Relaxed point defects in Co2Rh (C2/m)

Each is one defect in a periodic cell, named by the atoms that it adds and removes. Nearby atoms may have rearranged, and its site needn't be the most stable one. Unless it was free, the lattice is the bulk crystal's, which may come from another functional.

One interstitial H atom (Co24HRh12, net moment 58.2 μB), relaxed in r2SCAN with the lattice free:
37
Lattice="-5.2348 0 -11.5381 -7.8521 -4.1257 -17.3072 -9.1595 0 0.011" pbc="T T T"
Co -13.743 -2.766 -22.827
Co -10.746 -2.757 -21.635
Rh -17.347 -2.743 -20.841
Rh -14.739 -2.766 -19.512
Co -12.213 -2.766 -18.731
Co -9.203 -2.764 -17.522
Co -15.702 -2.765 -17.072
Co -11.126 -1.391 -17.058
Co -12.696 -2.769 -15.85
Co -8.128 -1.401 -15.866
Rh -10.162 -2.766 -15.074
Rh -14.729 -1.414 -15.072
Rh -7.554 -2.773 -13.742
Rh -12.122 -1.392 -13.742
Co -14.181 -2.765 -12.97
Co -9.595 -1.392 -12.962
Co -11.157 -2.765 -11.755
Co -6.586 -1.393 -11.753
Co -13.085 -1.392 -11.302
Co -8.512 -0.016 -11.277
Co -10.078 -1.388 -10.081
Co -5.497 -0.016 -10.091
Rh -7.545 -1.392 -9.305
Rh -12.132 -0.016 -9.307
Rh -4.937 -1.384 -7.973
Rh -9.501 -0.016 -7.978
Co -11.563 -1.393 -7.201
Co -6.975 -0.016 -7.194
Co -8.54 -1.393 -5.986
Co -3.976 -0.016 -5.996
Co -10.466 -0.016 -5.599
Co -7.463 -0.016 -4.313
H -10.683 -0.016 -3.828
Rh -4.933 -0.016 -3.535
Rh -2.338 -0.016 -2.152
Co -8.93 -0.016 -1.415
Co -5.93 -0.016 -0.215
